Relaxed structures from a DFT study of a Si dangling bond (backed by three Si) near the interface of HfO2/SiO2 on Si(001)

They can include metastable forms and reference structures, such as a clean host or a free molecule. Learned potentials proposed many of the starting structures, and made any amorphous part.

A reaction's end (FH5Hf33O131Si122), relaxed in r2SCAN:
292
Lattice="10.8885 0 0 0 10.8885 0 1.0762 -0.3654 37.9438" pbc="T T T"
O 2.868 2.758 0.113
O 8.32 8.077 0.193
Si 4.063 3.869 0.269
Si 9.467 9.228 0.268
Si 1.617 1.768 0.406
Si 1.999 7.046 0.365
Si 4.092 9.392 0.398
Si 7.189 6.947 0.48
Si 7.484 1.823 0.553
Si 9.161 3.622 0.651
Si 2.825 0.062 1.602
Si 0.24 8.132 1.559
Si 8.463 0.016 1.668
Si 5.67 2.789 1.675
Si 3.034 5.465 1.704
Si 5.622 8.192 1.717
Si 0.094 2.759 1.854
Si 8.278 5.405 1.853
Si 4.26 1.386 2.979
Si 9.778 6.802 3.023
Si 1.527 9.537 2.993
Si 7.028 9.573 3.024
Si 1.564 4.155 3.061
Si 4.338 6.807 3.119
Si 9.764 1.277 3.172
Si 6.906 4.1 3.192
Si 5.623 0.023 4.373
Si 2.921 2.742 4.381
Si 8.346 2.697 4.441
Si 0.213 5.481 4.441
Si 2.91 8.193 4.38
Si 8.393 8.181 4.373
Si 5.631 5.479 4.548
Si 0.244 10.837 4.487
Si 1.594 1.375 5.786
Si 6.974 1.357 5.78
Si 4.241 4.085 5.81
Si 9.729 4.085 5.776
Si 1.565 6.846 5.779
Si 7.051 6.846 5.81
Si 4.281 9.544 5.762
Si 9.727 9.504 5.801
Si 8.354 -0.001 7.121
Si 0.207 2.728 7.138
Si 5.632 2.73 7.138
Si 2.901 5.475 7.141
Si 5.655 8.196 7.144
Si 2.943 0.02 7.156
Si 8.387 5.45 7.161
Si 11.087 8.159 7.162
Si 4.307 1.381 8.524
Si 9.709 1.363 8.484
Si 1.554 4.117 8.498
Si 6.994 4.083 8.499
Si 4.288 6.811 8.498
Si 9.738 6.807 8.539
Si 1.564 9.529 8.499
Si 7.021 9.549 8.512
Si 11.051 -0.021 9.834
Si 2.95 2.786 9.841
Si 5.686 0.028 9.874
Si 8.34 2.71 9.858
Si 5.643 5.447 9.866
Si 11.09 5.445 9.892
Si 2.944 8.182 9.862
Si 8.362 8.177 9.883
Si 1.557 1.381 11.079
Si 9.677 4.086 11.204
Si 1.578 6.823 11.225
Si 6.984 6.816 11.231
Si 4.347 9.538 11.205
Si 7.02 1.361 11.294
Si 4.312 4.106 11.279
Si 9.7 9.537 11.274
Si 2.961 0.088 12.412
Si 11.056 2.656 12.44
Si 2.959 5.516 12.613
Si 8.333 5.462 12.587
Si 5.674 8.184 12.639
Si 11.104 8.175 12.589
Si 8.323 -0.037 12.704
Si 5.671 2.731 12.668
Si 1.524 4.041 13.719
Si 1.663 9.609 13.759
Si 4.274 1.312 13.943
Si 9.781 1.325 13.937
Si 9.728 6.816 13.944
Si 7.008 4.121 14.042
Si 4.248 6.92 14.056
Si 6.996 9.484 14.166
Si 2.619 2.519 15.077
Si 10.935 5.183 15.085
Si 0.553 0.186 15.178
Si 8.725 2.968 15.199
Si 3.273 8.773 15.234
Si 5.843 5.768 15.322
Si 5.089 10.401 15.254
Si 8.236 7.848 15.471
O 1.562 1.394 15.625
O 9.841 4.084 15.69
O 7.054 6.767 15.778
H 0.84 5.81 16.164
O 3.051 3.34 16.412
O 8.174 2.187 16.526
O 11.193 10.249 16.578
H 5.363 -0.053 16.655
O 5.099 5.416 16.729
O 2.483 8.65 16.699
O 8.907 8.105 16.957
Si 1.279 9.363 17.55
O 6.467 3.558 17.889
Si 7.851 2.725 18.019
Si 2.584 3.388 17.962
O 10.023 5.918 17.988
O 1.059 3.981 18.08
Si 5.305 4.656 18.131
Si 9.78 7.509 18.2
O 11.219 8.247 18.238
O 9.216 3.479 18.51
O 2.678 1.902 18.567
O 3.818 4.217 18.646
Si 10.494 4.503 18.649
O 1.962 10.264 18.706
O 7.434 1.515 18.98
O 5.944 5.581 19.297
Si 2.069 0.769 19.53
O 8.996 7.746 19.63
O 0.569 1.293 19.895
O 6.666 10.08 19.987
O 10.723 4.76 20.219
Si 7.531 0.554 20.261
O 9.13 0.27 20.432
Si 6.388 5.198 20.81
O 2.937 0.594 20.877
Si 10.389 1.045 21.056
O 7.832 4.54 21.079
Si 9.198 8.001 21.224
Hf 5.999 8.81 21.319
O 5.286 4.164 21.438
O 6.386 6.672 21.51
O 10.371 8.962 21.578
O 7.083 1.216 21.656
O 3.255 5.767 21.661
Hf 9.719 4.476 21.829
O 10.031 2.429 21.899
O 4.146 8.241 21.876
O 9.323 6.591 22.078
O 7.861 8.583 22.057
O 2.853 3.152 22.169
Si 3.891 4.375 22.192
O 1.549 7.704 22.15
O 11.037 0.288 22.337
Si 3.014 7.194 22.368
O 5.39 10.289 22.581
Hf 3.152 1.043 22.791
O 11.295 4.825 23.143
Hf 0.692 9.242 23.122
Hf 7.586 6.649 23.334
O 2.583 9.964 23.287
Hf 6.581 0.856 23.543
O 4.907 1.969 23.586
O 1.59 1.82 23.73
O 3.841 4.613 23.849
O 6.473 5.019 23.814
O 8.863 4.875 23.949
Hf 10.435 1.546 23.959
O 8.41 1.991 24.007
O 3.348 7.219 24.043
O 5.881 7.628 24.035
Hf 4.436 9.204 24.127
Hf 1.847 3.836 24.17
Hf 10.433 6.041 24.733
O 11.464 7.836 24.658
O 10.636 10.608 24.734
O 8.735 7.464 24.785
O 6.22 10.154 24.896
Hf 7.506 3.616 25.01
Hf 5.043 5.933 24.98
O 3.717 0.344 25.054
O 11.001 3.083 25.254
O 6.584 1.679 25.549
O 1.383 5.488 25.465
Hf 4.546 2.208 25.722
O 2.719 3.017 25.893
O 5.591 4.02 25.924
Hf 2.157 7.325 26.008
O 3.717 8.78 26.029
O 6.706 6.277 26.315
O 3.762 6.033 26.503
O 8.602 9.781 26.522
O 9.792 6.002 26.607
Hf 6.815 -0.24 26.762
O 1.457 0.783 26.842
Hf 8.301 7.596 26.78
Hf 10.521 10.428 26.791
O 8.003 3.764 26.901
O 1.28 9.127 26.866
Hf 3.019 10.481 26.901
O 9.928 1.462 27.029
Hf 0.94 2.722 27.15
O 4.696 0.891 27.348
O 6.502 8.813 27.553
Hf 6.517 4.921 27.886
O 9.976 7.954 28.016
O 1.946 6.911 28.069
O 7.273 1.141 28.189
O 10.397 3.92 28.196
O 2.247 3.793 28.31
Hf 8.884 2.503 28.38
O 4.911 3.668 28.439
Hf 3.381 5.478 28.485
O 8.022 6.188 28.543
Hf 9.955 5.86 28.748
O 5.23 6.385 28.842
O 2.763 9.73 28.863
O 10.62 10.343 28.875
Hf 0.832 8.521 28.976
Hf 5.608 1.894 29.196
O 0.928 1.865 29.343
O 7.308 3.481 29.398
Hf 5.783 8.322 29.387
O 5.422 10.476 29.644
O 3.742 1.508 29.889
O 11.067 6.942 30.11
Hf 2.362 2.967 30.187
O 9.282 1.886 30.274
O 2.911 5.116 30.371
O 7.397 8.226 30.374
Hf 3.623 10.362 30.503
Hf 10.901 0.494 30.592
O 9.538 4.677 30.714
O 4.402 8.46 30.868
O 0.905 9.364 30.89
O 5.856 2.531 31.221
Hf 7.938 3.248 31.401
O 1.959 0.86 31.6
O 1.051 3.687 31.625
Si 10.57 4.495 31.937
Si 7.711 8.409 31.948
O 3.492 3.379 32.056
O 7.087 4.944 32.073
Hf 11.157 7.86 32.134
O 2.384 7.214 32.244
O 9.166 7.832 32.217
O 9.881 0.104 32.287
O 7.469 9.95 32.345
Hf 2.501 5.183 32.438
Si 4.838 2.625 32.494
O 7.789 1.702 32.621
O 11.235 5.801 32.61
O 6.486 7.595 32.743
O 3.245 9.846 32.675
Si 8.41 0.255 32.942
O 4.289 1.136 32.874
O 4.711 5.949 32.91
Hf 4.047 7.949 32.94
Si 2.783 0.481 32.974
O 9.733 3.569 33.014
Si 6.358 5.942 33.077
O 5.439 3.385 33.809
O 11.208 8.682 33.94
O 1.994 0.759 34.319
O 2.467 5.178 34.405
O 7.125 5.864 34.517
O 8.268 0.097 34.57
Si 9.979 3.44 34.698
O 3.383 7.617 34.803
O 11.539 2.873 34.864
O 9.613 4.959 35.125
Si 1.983 2.019 35.349
O 3.494 2.616 35.289
O 8.759 2.554 35.251
Si 5.124 2.849 35.334
O 9.224 7.484 35.253
O 6.162 1.593 35.415
Si 8.457 6.064 35.436
Si 2.435 6.432 35.419
Si 10.751 8.084 35.358
Si 7.776 1.286 35.55
O 11.778 6.871 35.692
O 5.467 3.815 36.607
O 10.879 9.121 36.624
F 10.419 0.83 36.719
O 1.908 1.323 36.849
H 11.369 0.865 36.855
O 2.85 5.889 36.901
H 10.99 4.717 37.02
O 7.901 5.935 36.963
O 7.928 0.887 37.096
O 10.813 3.776 37.125
H 5.811 9.594 37.127
O 4.074 7.897 37.872

A reaction's end (FH5Hf33O131Si122), relaxed in r2SCAN:
292
Lattice="10.8885 0 0 0 10.8885 0 1.0762 -0.3654 37.9438" pbc="T T T"
O 2.888 2.677 0.12
O 8.382 8.061 0.164
Si 4.055 3.813 0.288
Si 9.504 9.246 0.266
Si 1.605 1.706 0.405
Si 2.029 7.015 0.356
Si 4.157 9.342 0.423
Si 7.284 6.916 0.502
Si 7.665 1.865 0.561
Si 9.478 3.678 0.724
Si 0.287 8.128 1.546
Si 2.87 0.019 1.591
Si 5.747 2.753 1.631
Si 8.499 -0.007 1.689
Si 3.037 5.413 1.71
Si 5.684 8.132 1.732
Si 8.387 5.372 1.904
Si 0.203 2.619 2.006
Si 4.322 1.353 2.958
Si 9.846 6.808 3.049
Si 1.581 9.504 3
Si 7.075 9.531 3.037
Si 1.629 4.102 3.117
Si 4.375 6.746 3.115
Si 9.793 1.189 3.25
Si 6.961 4.06 3.182
Si 5.666 -0.011 4.373
Si 3.006 2.704 4.405
Si 2.959 8.15 4.381
Si 8.449 8.16 4.4
Si 8.386 2.659 4.46
Si 5.681 5.431 4.547
Si 0.266 5.452 4.459
Si 0.301 10.769 4.531
Si 1.651 1.338 5.795
Si 7.014 1.318 5.795
Si 4.308 4.045 5.835
Si 9.772 4.056 5.785
Si 1.618 6.81 5.796
Si 7.096 6.808 5.811
Si 4.325 9.508 5.764
Si 9.78 9.457 5.845
Si 8.402 -0.032 7.138
Si 0.257 2.696 7.142
Si 5.701 8.162 7.147
Si 2.99 -0.019 7.168
Si 5.684 2.69 7.163
Si 2.955 5.438 7.154
Si 8.429 5.416 7.171
Si 0.251 8.11 7.192
Si 4.348 1.345 8.539
Si 9.756 1.336 8.494
Si 1.599 4.084 8.508
Si 7.041 4.051 8.515
Si 4.334 6.781 8.508
Si 1.609 9.496 8.515
Si 7.063 9.515 8.521
Si 9.78 6.766 8.557
Si 11.094 -0.051 9.845
Si 5.728 -0.005 9.885
Si 8.388 2.68 9.872
Si 2.99 2.752 9.852
Si 5.687 5.415 9.877
Si 11.133 5.407 9.906
Si 8.404 8.145 9.893
Si 2.989 8.151 9.874
Si 1.596 1.352 11.092
Si 9.717 4.056 11.22
Si 1.618 6.793 11.233
Si 7.023 6.788 11.241
Si 4.386 9.511 11.216
Si 7.06 1.333 11.303
Si 4.351 4.077 11.288
Si 9.74 9.508 11.283
Si 3 0.06 12.425
Si 11.093 2.627 12.452
Si 8.372 5.436 12.597
Si 2.997 5.488 12.62
Si 11.143 8.147 12.598
Si 5.711 8.158 12.645
Si 8.361 -0.065 12.712
Si 5.711 2.703 12.677
Si 1.558 4.017 13.725
Si 1.697 9.585 13.769
Si 9.813 1.301 13.947
Si 4.311 1.29 13.956
Si 9.763 6.792 13.954
Si 7.04 4.1 14.05
Si 4.279 6.902 14.06
Si 7.028 9.46 14.17
Si 2.65 2.497 15.083
Si 10.97 5.159 15.092
Si 0.585 0.164 15.184
Si 8.757 2.948 15.207
Si 3.305 8.753 15.247
Si 5.872 5.752 15.323
Si 5.124 10.377 15.265
Si 8.264 7.827 15.472
O 1.597 1.368 15.633
O 9.878 4.058 15.701
O 7.088 6.741 15.789
H 0.877 5.785 16.172
O 3.068 3.328 16.417
O 8.2 2.173 16.535
O 11.22 10.228 16.584
H 5.402 -0.083 16.666
O 5.104 5.413 16.722
O 2.515 8.636 16.716
O 8.932 8.103 16.956
Si 1.304 9.346 17.558
O 6.489 3.572 17.873
Si 7.863 2.726 18.018
Si 2.598 3.38 17.964
O 10.034 5.911 17.982
O 1.074 3.975 18.092
Si 5.315 4.655 18.123
Si 9.799 7.502 18.199
O 11.243 8.231 18.246
O 9.228 3.474 18.522
O 2.688 1.893 18.569
O 3.834 4.208 18.646
Si 10.506 4.499 18.65
O 1.974 10.254 18.719
O 7.422 1.529 18.984
O 5.945 5.585 19.29
Si 2.07 0.766 19.531
O 9.008 7.743 19.625
O 0.567 1.294 19.884
O 6.657 10.092 19.985
O 10.725 4.771 20.22
Si 7.525 0.564 20.26
O 9.124 0.282 20.426
Si 6.374 5.211 20.807
O 2.93 0.603 20.885
Si 10.384 1.058 21.045
O 7.819 4.559 21.087
Si 9.192 8.013 21.217
Hf 5.984 8.827 21.317
O 5.27 4.18 21.437
O 6.365 6.687 21.503
O 10.355 8.985 21.575
O 7.078 1.225 21.656
O 3.239 5.787 21.657
Hf 9.709 4.491 21.821
O 10.021 2.443 21.888
O 4.127 8.263 21.867
O 7.849 8.591 22.043
O 9.32 6.608 22.08
O 1.531 7.723 22.147
O 2.835 3.171 22.166
Si 3.873 4.394 22.188
O 11.034 0.31 22.331
Si 2.997 7.215 22.36
O 5.375 10.309 22.577
Hf 3.136 1.065 22.794
O 11.277 4.843 23.14
Hf 0.677 9.265 23.116
Hf 7.57 6.666 23.32
O 2.569 9.983 23.29
Hf 6.564 0.879 23.539
O 4.893 1.994 23.582
O 1.573 1.843 23.732
O 3.822 4.632 23.845
O 6.453 5.041 23.81
Hf 10.418 1.571 23.947
O 8.844 4.897 23.945
O 8.392 2.019 24.001
O 3.331 7.241 24.037
O 5.864 7.652 24.02
Hf 4.421 9.226 24.122
Hf 1.829 3.858 24.169
Hf 10.413 6.069 24.719
O 11.444 7.864 24.654
O 10.608 10.633 24.723
O 8.71 7.49 24.773
O 6.199 10.179 24.893
Hf 7.488 3.642 25.002
Hf 5.022 5.961 24.969
O 3.699 0.375 25.051
O 10.979 3.104 25.249
O 6.567 1.704 25.548
O 1.36 5.515 25.459
Hf 4.527 2.237 25.719
O 2.7 3.043 25.895
O 5.571 4.049 25.921
Hf 2.137 7.353 26
O 3.695 8.808 26.024
O 6.675 6.313 26.308
O 3.743 6.061 26.495
O 8.576 9.807 26.514
O 9.764 6.031 26.59
Hf 6.794 -0.206 26.756
O 1.43 0.807 26.827
Hf 8.273 7.626 26.767
Hf 10.497 10.452 26.777
O 7.974 3.797 26.898
O 1.261 9.155 26.859
Hf 2.996 10.51 26.895
O 9.898 1.485 27.027
Hf 0.917 2.747 27.146
O 4.671 0.923 27.348
O 6.467 8.853 27.551
Hf 6.484 4.954 27.873
O 9.953 7.987 27.997
O 1.927 6.944 28.062
O 7.245 1.168 28.192
O 10.371 3.948 28.179
O 2.214 3.84 28.301
Hf 8.854 2.536 28.365
O 4.879 3.698 28.434
Hf 3.359 5.514 28.478
O 7.997 6.213 28.525
Hf 9.929 5.891 28.724
O 5.206 6.427 28.837
O 2.742 9.767 28.862
O 10.597 10.372 28.862
Hf 11.697 8.551 28.965
Hf 5.577 1.92 29.198
O 0.917 1.896 29.32
O 7.266 3.502 29.397
Hf 5.74 8.369 29.381
O 5.386 10.518 29.66
O 3.71 1.536 29.89
O 11.038 6.973 30.094
Hf 2.348 3.004 30.168
O 9.267 1.927 30.257
O 7.366 8.248 30.346
O 2.919 5.144 30.369
Hf 3.578 10.403 30.517
Hf 10.872 0.531 30.57
O 9.486 4.725 30.668
O 4.364 8.508 30.878
O 0.878 9.392 30.877
O 5.799 2.573 31.232
Hf 7.893 3.271 31.386
O 1.906 0.895 31.595
O 1.028 3.739 31.567
Si 10.542 4.537 31.863
Si 7.673 8.42 31.922
O 3.447 3.402 32.081
O 7.065 4.946 32.146
Hf 11.12 7.893 32.119
O 2.34 7.243 32.223
O 9.125 7.845 32.208
O 9.841 0.109 32.254
O 7.424 9.956 32.328
Hf 2.468 5.213 32.431
Si 4.787 2.632 32.515
O 7.74 1.697 32.557
O 11.189 5.828 32.573
O 6.438 7.612 32.704
O 3.155 9.874 32.697
Si 8.37 0.264 32.904
O 4.221 1.141 32.873
O 9.741 3.536 32.907
O 4.658 5.971 32.926
Hf 3.988 7.989 32.936
Si 2.698 0.518 32.989
Si 6.301 5.978 33.089
O 5.397 3.327 33.859
O 11.177 8.717 33.928
O 1.874 0.84 34.307
O 2.371 5.221 34.394
O 8.241 0.125 34.534
Si 9.893 3.476 34.58
O 7.032 5.976 34.557
O 3.315 7.656 34.785
O 9.544 5.045 34.893
O 11.402 2.918 35.034
O 8.615 2.635 35.057
O 3.426 2.589 35.334
O 9.181 7.571 35.251
Si 1.885 2.014 35.445
Si 5.062 2.807 35.386
Si 8.429 6.148 35.364
Si 2.378 6.469 35.421
Si 10.723 8.161 35.363
Si 7.776 1.316 35.525
O 6.145 1.568 35.538
O 11.729 6.937 35.728
O 5.427 3.807 36.627
O 10.829 9.227 36.611
H 10.425 4.649 36.767
O 1.81 1.321 36.914
O 2.868 5.925 36.865
O 8.04 5.858 36.946
O 8.275 0.967 37.008
O 9.815 3.935 37.028
H 8.929 4.363 37.092
H 5.889 9.543 37.155
F 11.899 3.999 37.859
O 4.152 7.84 37.893

A reaction's end (FH5Hf33O131Si122), relaxed in r2SCAN:
292
Lattice="10.8885 0 0 0 10.8885 0 1.0762 -0.3654 37.9438" pbc="T T T"
O 2.799 2.771 0.133
O 8.353 8.067 0.191
Si 4.01 3.862 0.283
Si 2.049 7.087 0.348
Si 9.471 9.253 0.267
Si 1.549 1.76 0.403
Si 7.21 6.953 0.497
Si 4.127 9.448 0.455
Si 7.456 1.762 0.587
F 0.364 5.402 0.601
Si 9.095 3.545 0.76
Si 0.278 8.172 1.539
Si 2.806 0.09 1.628
Si 8.464 -0.006 1.719
Si 5.633 2.769 1.665
Si 3.046 5.493 1.719
Si 5.644 8.198 1.743
Si 0.082 2.738 1.911
Si 8.258 5.399 1.894
Si 4.246 1.388 3.008
Si 9.798 6.82 3.007
Si 1.526 9.553 3.012
Si 1.575 4.162 3.075
Si 4.36 6.804 3.138
Si 7.036 9.556 3.068
Si 9.76 1.259 3.22
Si 6.879 4.08 3.202
Si 5.62 0.021 4.392
Si 2.918 2.752 4.408
Si 0.215 5.489 4.441
Si 2.914 8.193 4.386
Si 8.413 8.166 4.394
Si 8.335 2.692 4.461
Si 0.249 10.829 4.525
Si 5.627 5.466 4.574
Si 1.596 1.377 5.809
Si 6.968 1.354 5.802
Si 4.236 4.085 5.84
Si 9.729 4.091 5.779
Si 1.566 6.847 5.787
Si 7.06 6.833 5.824
Si 4.278 9.539 5.777
Si 9.73 9.496 5.829
Si 8.353 -0.004 7.138
Si 0.203 2.732 7.149
Si 2.944 0.017 7.174
Si 5.63 2.728 7.16
Si 8.392 5.445 7.179
Si 2.896 5.479 7.16
Si 0.205 8.153 7.181
Si 5.657 8.189 7.152
Si 4.307 1.377 8.542
Si 9.709 1.363 8.495
Si 1.55 4.117 8.513
Si 6.996 4.08 8.515
Si 4.289 6.811 8.511
Si 1.566 9.527 8.516
Si 7.02 9.544 8.524
Si 9.742 6.803 8.555
Si 11.051 -0.022 9.845
Si 5.687 0.024 9.888
Si 8.341 2.707 9.873
Si 2.948 2.785 9.853
Si 5.644 5.445 9.878
Si 11.091 5.442 9.91
Si 2.946 8.181 9.877
Si 8.364 8.174 9.895
Si 1.557 1.379 11.091
Si 9.676 4.083 11.218
Si 1.58 6.821 11.238
Si 6.985 6.815 11.241
Si 4.348 9.537 11.218
Si 7.021 1.358 11.307
Si 4.312 4.104 11.29
Si 9.701 9.536 11.285
Si 2.962 0.087 12.423
Si 11.056 2.654 12.451
Si 2.961 5.514 12.623
Si 8.333 5.461 12.597
Si 5.676 8.183 12.649
Si 11.105 8.175 12.6
Si 8.325 -0.04 12.715
Si 5.672 2.728 12.678
Si 1.525 4.039 13.727
Si 1.664 9.608 13.769
Si 9.783 1.323 13.946
Si 4.275 1.31 13.953
Si 9.729 6.814 13.952
Si 7.008 4.12 14.05
Si 4.249 6.92 14.063
Si 6.996 9.482 14.176
Si 2.619 2.517 15.083
Si 10.936 5.182 15.092
Si 0.555 0.186 15.188
Si 8.727 2.968 15.204
Si 3.275 8.771 15.242
Si 5.844 5.768 15.327
Si 5.089 10.399 15.264
Si 8.235 7.846 15.476
O 1.563 1.394 15.637
O 9.843 4.082 15.7
O 7.055 6.764 15.79
H 0.843 5.809 16.171
O 3.055 3.341 16.415
O 8.175 2.186 16.531
O 11.194 10.247 16.588
H 5.363 -0.057 16.666
O 5.092 5.418 16.731
O 2.484 8.644 16.708
O 8.908 8.107 16.962
Si 1.28 9.358 17.555
O 6.472 3.568 17.891
Si 7.851 2.728 18.02
Si 2.587 3.387 17.963
O 10.021 5.916 17.989
O 1.062 3.978 18.084
Si 5.303 4.659 18.131
Si 9.78 7.507 18.201
O 11.22 8.243 18.245
O 9.218 3.476 18.518
O 2.682 1.899 18.565
Si 10.495 4.501 18.648
O 3.82 4.215 18.651
O 1.964 10.259 18.713
O 7.426 1.521 18.982
O 5.939 5.588 19.297
Si 2.071 0.768 19.527
O 8.994 7.742 19.631
O 0.572 1.296 19.89
O 6.668 10.08 19.983
O 10.725 4.764 20.218
Si 7.532 0.554 20.256
O 9.131 0.272 20.424
Si 6.385 5.2 20.806
O 2.938 0.595 20.875
Si 10.39 1.048 21.048
O 7.83 4.545 21.077
Si 9.196 8.002 21.222
Hf 5.998 8.811 21.313
O 5.285 4.164 21.435
O 6.383 6.674 21.509
O 10.367 8.966 21.577
O 7.086 1.214 21.653
O 3.253 5.769 21.657
Hf 9.717 4.477 21.822
O 10.029 2.431 21.894
O 4.145 8.243 21.875
O 9.325 6.593 22.079
O 1.547 7.706 22.145
O 7.858 8.583 22.054
O 2.85 3.153 22.165
Si 3.888 4.376 22.187
O 11.039 0.292 22.33
Si 3.012 7.196 22.363
O 5.387 10.292 22.573
Hf 3.152 1.045 22.786
O 11.293 4.825 23.138
Hf 0.691 9.246 23.117
Hf 7.583 6.649 23.328
O 2.583 9.966 23.284
Hf 6.578 0.859 23.536
O 4.906 1.973 23.581
O 1.59 1.822 23.728
O 3.839 4.612 23.844
O 6.469 5.02 23.808
O 8.86 4.878 23.945
Hf 10.434 1.549 23.95
O 8.409 1.995 24.002
O 3.346 7.219 24.039
O 5.879 7.629 24.03
Hf 4.436 9.204 24.12
Hf 1.845 3.837 24.165
Hf 10.433 6.046 24.72
O 11.465 7.841 24.653
O 10.634 10.611 24.726
O 8.735 7.47 24.775
O 6.22 10.156 24.887
O 3.718 0.348 25.049
Hf 7.505 3.62 25
Hf 5.039 5.935 24.972
O 11 3.084 25.249
O 6.582 1.68 25.544
O 1.381 5.491 25.458
Hf 4.544 2.212 25.716
O 2.718 3.021 25.891
O 5.591 4.024 25.919
Hf 2.156 7.326 26.003
O 3.716 8.782 26.023
O 6.704 6.28 26.303
O 3.762 6.033 26.499
O 8.603 9.784 26.513
O 9.792 6.008 26.594
Hf 6.818 -0.233 26.75
O 1.454 0.785 26.835
Hf 8.3 7.599 26.767
Hf 10.522 10.43 26.781
O 8 3.766 26.894
O 1.28 9.129 26.86
Hf 3.018 10.484 26.892
O 9.926 1.464 27.025
Hf 0.939 2.725 27.145
O 4.692 0.898 27.344
O 6.501 8.817 27.534
Hf 6.51 4.923 27.87
O 9.974 7.958 28.008
O 1.945 6.912 28.065
O 7.272 1.144 28.181
O 10.394 3.925 28.185
O 2.242 3.798 28.311
Hf 8.881 2.508 28.367
O 4.905 3.67 28.429
Hf 3.378 5.479 28.483
O 8.021 6.185 28.527
Hf 9.954 5.866 28.734
O 5.23 6.388 28.83
O 2.76 9.738 28.856
O 10.618 10.346 28.865
Hf 0.831 8.523 28.969
Hf 5.603 1.895 29.187
O 0.926 1.871 29.336
O 7.294 3.476 29.389
Hf 5.785 8.323 29.363
O 5.426 10.485 29.634
O 3.736 1.513 29.886
O 11.067 6.944 30.104
Hf 2.359 2.971 30.188
O 9.278 1.895 30.266
O 2.926 5.107 30.373
O 7.396 8.199 30.353
Hf 3.626 10.373 30.491
Hf 10.899 0.498 30.579
O 9.523 4.693 30.69
O 4.406 8.463 30.837
O 0.902 9.371 30.88
O 5.841 2.527 31.226
Hf 7.92 3.243 31.381
O 1.939 0.873 31.601
O 1.039 3.705 31.614
Si 10.562 4.524 31.902
Si 7.715 8.404 31.922
O 3.482 3.375 32.077
O 7.086 4.932 32.073
Hf 11.167 7.873 32.132
O 2.391 7.207 32.214
O 9.175 7.85 32.205
O 9.874 0.103 32.273
O 7.456 9.951 32.288
Hf 2.497 5.184 32.447
Si 4.824 2.606 32.506
O 7.788 1.701 32.612
O 11.217 5.813 32.611
O 3.226 9.838 32.633
O 6.502 7.59 32.736
Si 8.395 0.244 32.908
O 4.268 1.115 32.867
O 4.728 5.942 32.927
Hf 4.066 7.951 32.893
Si 2.758 0.465 32.971
O 9.719 3.593 32.982
Si 6.374 5.939 33.08
O 5.435 3.32 33.841
O 11.218 8.693 33.937
O 1.967 0.708 34.324
O 2.452 5.247 34.404
O 8.242 0.052 34.532
O 7.181 5.844 34.502
Si 9.981 3.386 34.622
O 3.41 7.697 34.746
O 11.515 2.831 34.884
O 8.792 2.489 35.206
O 9.638 4.874 35.218
O 9.288 7.433 35.238
O 3.474 2.533 35.304
Si 1.946 1.935 35.398
Si 5.101 2.794 35.367
Si 8.488 6.046 35.448
Si 2.497 6.512 35.412
Si 10.78 8.123 35.374
Si 7.8 1.233 35.542
O 6.191 1.567 35.503
O 11.861 6.978 35.765
O 5.43 3.787 36.618
O 10.797 9.211 36.608
H 10.27 4.417 36.754
O 3.056 5.991 36.829
O 1.811 1.315 36.89
O 8.154 0.799 37.047
O 7.935 5.927 36.972
H 5.878 9.681 37.213
O 10.821 3.782 37.25
H 11.807 4.572 37.828
O 4.131 7.961 37.899
